Relaxed structures from a DFT study of MoOI adsorbed on Mo(110) precovered with 10.7 O per nm²

They can include metastable forms and reference structures, such as a clean host or a free molecule. Learned potentials proposed many of the starting structures, and made any amorphous part.

A slab (IMo65O13), relaxed in rev-vdW-DF2 with the first 32 atoms held:
79
Lattice="10.9074 0 0 -3.6358 10.2836 0 0 0 22.5" pbc="T T F"
Mo 0 0 6
Mo 2.727 0 6
Mo 5.454 0 6
Mo 8.181 0 6
Mo -0.909 2.571 6
Mo 1.818 2.571 6
Mo 4.545 2.571 6
Mo 7.272 2.571 6
Mo -1.818 5.142 6
Mo 0.909 5.142 6
Mo 3.636 5.142 6
Mo 6.363 5.142 6
Mo -2.727 7.713 6
Mo 0 7.713 6
Mo 2.727 7.713 6
Mo 5.454 7.713 6
Mo 0.909 1.285 8.226
Mo 3.636 1.285 8.226
Mo 6.363 1.285 8.226
Mo 9.089 1.285 8.226
Mo 0 3.856 8.226
Mo 2.727 3.856 8.226
Mo 5.454 3.856 8.226
Mo 8.181 3.856 8.226
Mo -0.909 6.427 8.226
Mo 1.818 6.427 8.226
Mo 4.545 6.427 8.226
Mo 7.272 6.427 8.226
Mo -1.818 8.998 8.226
Mo 0.909 8.998 8.226
Mo 3.636 8.998 8.226
Mo 6.363 8.998 8.226
Mo -0.848 2.564 10.445
Mo 1.881 2.555 10.447
Mo -1.785 5.14 10.384
Mo 0.982 5.138 10.395
Mo 3.705 5.138 10.434
Mo -0.008 7.715 10.418
Mo 2.679 0.018 10.525
Mo 5.422 0.019 10.491
Mo 8.139 0.005 10.532
Mo 10.876 0.01 10.535
Mo 4.598 2.557 10.473
Mo 7.321 2.556 10.469
Mo 6.421 5.155 10.452
Mo 2.725 7.706 10.462
Mo 5.462 7.697 10.465
Mo 8.168 7.713 10.485
Mo -0.791 6.325 12.534
Mo 8.507 3.827 12.556
Mo 0.298 3.861 12.559
Mo 3.013 3.921 12.625
Mo 5.781 3.881 12.617
Mo 1.942 6.389 12.661
Mo 4.684 6.357 12.711
Mo 3.544 8.847 12.724
Mo 6.274 8.833 12.718
Mo 0.795 8.936 12.653
Mo 7.415 6.331 12.82
Mo -1.843 8.809 12.801
Mo 0.361 1.171 12.917
Mo 3.082 1.248 12.949
Mo 8.556 1.192 12.931
Mo 5.823 1.268 12.954
O 9.889 2.63 13.624
O 1.661 2.659 13.649
O 4.41 2.672 13.706
O 7.186 2.651 13.696
O 5.989 5.415 13.94
O 3.244 5.495 13.9
O 4.862 7.979 13.938
O 1.75 0.144 13.988
O 9.916 0.137 13.982
O 4.458 0.191 13.951
O 7.187 0.159 13.956
O 2.007 7.974 14.023
O 7.605 7.999 13.96
Mo 0.141 7.231 14.493
I -1.958 5.57 15.292

A slab (IMo65O13), relaxed in rev-vdW-DF2 with the first 32 atoms held:
79
Lattice="10.9074 0 0 -3.6358 10.2836 0 0 0 22.5" pbc="T T F"
Mo 0 0 6
Mo 2.727 0 6
Mo 5.454 0 6
Mo 8.181 0 6
Mo -0.909 2.571 6
Mo 1.818 2.571 6
Mo 4.545 2.571 6
Mo 7.272 2.571 6
Mo -1.818 5.142 6
Mo 0.909 5.142 6
Mo 3.636 5.142 6
Mo 6.363 5.142 6
Mo -2.727 7.713 6
Mo 0 7.713 6
Mo 2.727 7.713 6
Mo 5.454 7.713 6
Mo 0.909 1.285 8.226
Mo 3.636 1.285 8.226
Mo 6.363 1.285 8.226
Mo 9.089 1.285 8.226
Mo 0 3.856 8.226
Mo 2.727 3.856 8.226
Mo 5.454 3.856 8.226
Mo 8.181 3.856 8.226
Mo -0.909 6.427 8.226
Mo 1.818 6.427 8.226
Mo 4.545 6.427 8.226
Mo 7.272 6.427 8.226
Mo -1.818 8.998 8.226
Mo 0.909 8.998 8.226
Mo 3.636 8.998 8.226
Mo 6.363 8.998 8.226
Mo 5.472 0.013 10.429
Mo 9.088 5.114 10.44
Mo 0.019 7.699 10.44
Mo 2.757 7.699 10.431
Mo 1.868 2.535 10.493
Mo -0.879 2.553 10.481
Mo 4.552 2.561 10.481
Mo 7.284 2.559 10.476
Mo 0.927 5.118 10.465
Mo 3.659 5.125 10.465
Mo 6.366 5.135 10.473
Mo -2.699 7.7 10.486
Mo 5.475 7.696 10.466
Mo -3.596 10.253 10.494
Mo -0.863 10.257 10.502
Mo 4.574 10.266 10.464
Mo 6.496 1.305 12.616
Mo 1.072 8.924 12.598
Mo 3.739 9.038 12.641
Mo 1.034 1.181 12.716
Mo 9.231 1.261 12.721
Mo 0.109 3.756 12.728
Mo 2.837 3.759 12.724
Mo 5.538 3.83 12.719
Mo 8.272 3.796 12.715
Mo -0.911 6.287 12.65
Mo 1.854 6.295 12.654
Mo 4.544 6.429 12.74
Mo 7.314 6.361 12.714
Mo 6.487 8.943 12.713
Mo -1.645 8.832 12.84
Mo 3.776 1.187 12.866
O 7.766 0.362 13.842
O 2.304 0.244 13.931
O 10.521 0.307 13.898
O 1.416 2.839 13.905
O 4.161 2.863 13.938
O 6.852 2.878 13.887
O 9.597 2.881 13.916
O 8.626 5.426 13.901
O 3.146 5.451 13.891
O 5.89 5.481 13.897
O 7.772 8.003 13.927
O 4.964 8.083 13.873
O 0.43 5.56 14.032
Mo 0.378 7.566 14.489
I 1.243 10.048 15.352

A slab (IMo65O13), relaxed in rev-vdW-DF2 with the first 32 atoms held:
79
Lattice="10.9074 0 0 -3.6358 10.2836 0 0 0 22.5" pbc="T T F"
Mo 0 0 6
Mo 2.727 0 6
Mo 5.454 0 6
Mo 8.181 0 6
Mo -0.909 2.571 6
Mo 1.818 2.571 6
Mo 4.545 2.571 6
Mo 7.272 2.571 6
Mo -1.818 5.142 6
Mo 0.909 5.142 6
Mo 3.636 5.142 6
Mo 6.363 5.142 6
Mo -2.727 7.713 6
Mo 0 7.713 6
Mo 2.727 7.713 6
Mo 5.454 7.713 6
Mo 0.909 1.285 8.226
Mo 3.636 1.285 8.226
Mo 6.363 1.285 8.226
Mo 9.089 1.285 8.226
Mo 0 3.856 8.226
Mo 2.727 3.856 8.226
Mo 5.454 3.856 8.226
Mo 8.181 3.856 8.226
Mo -0.909 6.427 8.226
Mo 1.818 6.427 8.226
Mo 4.545 6.427 8.226
Mo 7.272 6.427 8.226
Mo -1.818 8.998 8.226
Mo 0.909 8.998 8.226
Mo 3.636 8.998 8.226
Mo 6.363 8.998 8.226
Mo 0.945 5.103 10.44
Mo 6.418 5.143 10.446
Mo 9.091 5.125 10.419
Mo -2.664 7.736 10.447
Mo 0.054 7.691 10.417
Mo 1.823 10.281 10.44
Mo 1.806 2.556 10.474
Mo 4.525 2.589 10.533
Mo 7.246 2.588 10.52
Mo 9.974 2.565 10.472
Mo 3.699 5.106 10.46
Mo 2.787 7.677 10.475
Mo 5.513 7.716 10.456
Mo -3.624 10.278 10.48
Mo -0.903 10.26 10.478
Mo 4.544 10.271 10.48
Mo -0.709 6.346 12.561
Mo 4.922 6.458 12.616
Mo 1.052 8.965 12.631
Mo 3.598 1.149 12.728
Mo 0.906 1.153 12.73
Mo 6.348 1.183 12.687
Mo 9.057 1.194 12.709
Mo -0.198 3.754 12.656
Mo 2.081 6.312 12.651
Mo 7.614 6.554 12.655
Mo 3.773 8.919 12.732
Mo 6.5 8.998 12.73
Mo 2.457 3.674 12.757
Mo 7.859 3.94 12.838
Mo -1.575 8.882 12.835
Mo 5.078 3.805 12.993
O 3.582 5.212 13.648
O 6.426 5.22 13.687
O 9.245 2.938 13.809
O 4.951 0.248 13.886
O 7.662 0.287 13.901
O 10.389 0.331 13.941
O 1.062 2.841 13.925
O 6.5 2.773 13.906
O 5.104 8.023 13.911
O 7.826 8.077 13.948
O 2.217 0.246 13.971
O 3.758 2.71 14.011
O 2.224 7.899 13.997
Mo 0.324 7.312 14.516
I -1.167 6.513 16.489

A slab (IMo65O13), relaxed in rev-vdW-DF2 with the first 32 atoms held:
79
Lattice="10.9074 0 0 -3.6358 10.2836 0 0 0 22.5" pbc="T T F"
Mo 0 0 6
Mo 2.727 0 6
Mo 5.454 0 6
Mo 8.181 0 6
Mo -0.909 2.571 6
Mo 1.818 2.571 6
Mo 4.545 2.571 6
Mo 7.272 2.571 6
Mo -1.818 5.142 6
Mo 0.909 5.142 6
Mo 3.636 5.142 6
Mo 6.363 5.142 6
Mo -2.727 7.713 6
Mo 0 7.713 6
Mo 2.727 7.713 6
Mo 5.454 7.713 6
Mo 0.909 1.285 8.226
Mo 3.636 1.285 8.226
Mo 6.363 1.285 8.226
Mo 9.089 1.285 8.226
Mo 0 3.856 8.226
Mo 2.727 3.856 8.226
Mo 5.454 3.856 8.226
Mo 8.181 3.856 8.226
Mo -0.909 6.427 8.226
Mo 1.818 6.427 8.226
Mo 4.545 6.427 8.226
Mo 7.272 6.427 8.226
Mo -1.818 8.998 8.226
Mo 0.909 8.998 8.226
Mo 3.636 8.998 8.226
Mo 6.363 8.998 8.226
Mo 7.299 2.571 10.423
Mo 0.004 7.682 10.437
Mo 1.833 10.281 10.442
Mo 1.87 2.545 10.504
Mo 4.584 2.539 10.482
Mo -0.876 2.558 10.474
Mo -1.788 5.129 10.463
Mo 0.962 5.119 10.504
Mo 3.661 5.124 10.476
Mo 6.371 5.126 10.482
Mo 2.747 7.697 10.47
Mo 5.474 7.697 10.461
Mo 8.178 7.691 10.465
Mo -3.612 10.266 10.459
Mo -0.891 10.264 10.475
Mo 4.561 10.28 10.457
Mo 9.228 1.3 12.636
Mo 5.576 3.834 12.639
Mo 0.917 8.888 12.631
Mo 3.669 8.905 12.643
Mo 1.014 1.215 12.716
Mo 6.477 1.242 12.737
Mo 0.137 3.8 12.737
Mo 8.314 3.845 12.673
Mo -0.821 6.345 12.704
Mo 1.928 6.338 12.733
Mo 4.613 6.368 12.734
Mo 7.36 6.396 12.719
Mo -1.784 8.911 12.697
Mo 6.354 8.988 12.739
Mo 3.793 1.149 12.828
Mo 2.88 3.741 12.796
O 6.898 2.914 13.825
O 2.288 0.243 13.894
O 10.427 0.338 13.889
O 1.448 2.849 13.924
O 9.605 2.898 13.869
O 0.509 5.433 13.906
O 3.229 5.387 13.933
O 5.948 5.436 13.876
O 8.68 5.468 13.898
O -0.461 7.978 13.871
O 7.709 8.035 13.889
O 4.966 8.051 13.901
O 2.271 8.219 14.043
Mo 1.88 10.172 14.55
I 4.322 2.097 15.569

A slab (Mo64O12), relaxed in rev-vdW-DF2 with the first 32 atoms held:
76
Lattice="10.9074 0 0 -3.6358 10.2836 0 0 0 22.5" pbc="T T F"
Mo 0 0 6
Mo 2.727 0 6
Mo 5.454 0 6
Mo 8.181 0 6
Mo -0.909 2.571 6
Mo 1.818 2.571 6
Mo 4.545 2.571 6
Mo 7.272 2.571 6
Mo -1.818 5.142 6
Mo 0.909 5.142 6
Mo 3.636 5.142 6
Mo 6.363 5.142 6
Mo -2.727 7.713 6
Mo 0 7.713 6
Mo 2.727 7.713 6
Mo 5.454 7.713 6
Mo 0.909 1.285 8.226
Mo 3.636 1.285 8.226
Mo 6.363 1.285 8.226
Mo 9.089 1.285 8.226
Mo 0 3.856 8.226
Mo 2.727 3.856 8.226
Mo 5.454 3.856 8.226
Mo 8.181 3.856 8.226
Mo -0.909 6.427 8.226
Mo 1.818 6.427 8.226
Mo 4.545 6.427 8.226
Mo 7.272 6.427 8.226
Mo -1.818 8.998 8.226
Mo 0.909 8.998 8.226
Mo 3.636 8.998 8.226
Mo 6.363 8.998 8.226
Mo 0.937 5.133 10.449
Mo 0.002 7.721 10.446
Mo 2.755 7.679 10.429
Mo 1.818 10.277 10.448
Mo 1.866 2.546 10.473
Mo -0.876 2.55 10.495
Mo 4.543 2.575 10.47
Mo 7.287 2.567 10.481
Mo -1.799 5.136 10.464
Mo 3.662 5.127 10.458
Mo 6.365 5.142 10.476
Mo -2.709 7.707 10.483
Mo 5.467 7.693 10.479
Mo -3.599 10.246 10.487
Mo -0.881 10.273 10.47
Mo 4.557 10.263 10.481
Mo 6.439 1.325 12.641
Mo 0.053 3.734 12.649
Mo -0.855 6.268 12.628
Mo 1.801 6.425 12.573
Mo 1.006 8.933 12.555
Mo 1.021 1.139 12.704
Mo 9.221 1.221 12.735
Mo 8.239 3.793 12.741
Mo 2.743 3.853 12.724
Mo 5.521 3.883 12.72
Mo 7.316 6.328 12.721
Mo 6.458 8.925 12.719
Mo 3.67 9.061 12.67
Mo 3.824 1.287 12.793
Mo 4.535 6.474 12.75
Mo -1.724 8.851 12.8
O 1.373 2.798 13.842
O -0.317 9.893 13.819
O 10.544 0.278 13.909
O 7.715 0.391 13.859
O 4.097 2.894 13.902
O 6.812 2.896 13.897
O 9.596 2.879 13.896
O 8.717 5.441 13.889
O 5.867 5.521 13.922
O 3.035 5.552 13.853
O 7.811 7.979 13.908
O 4.948 8.125 13.886
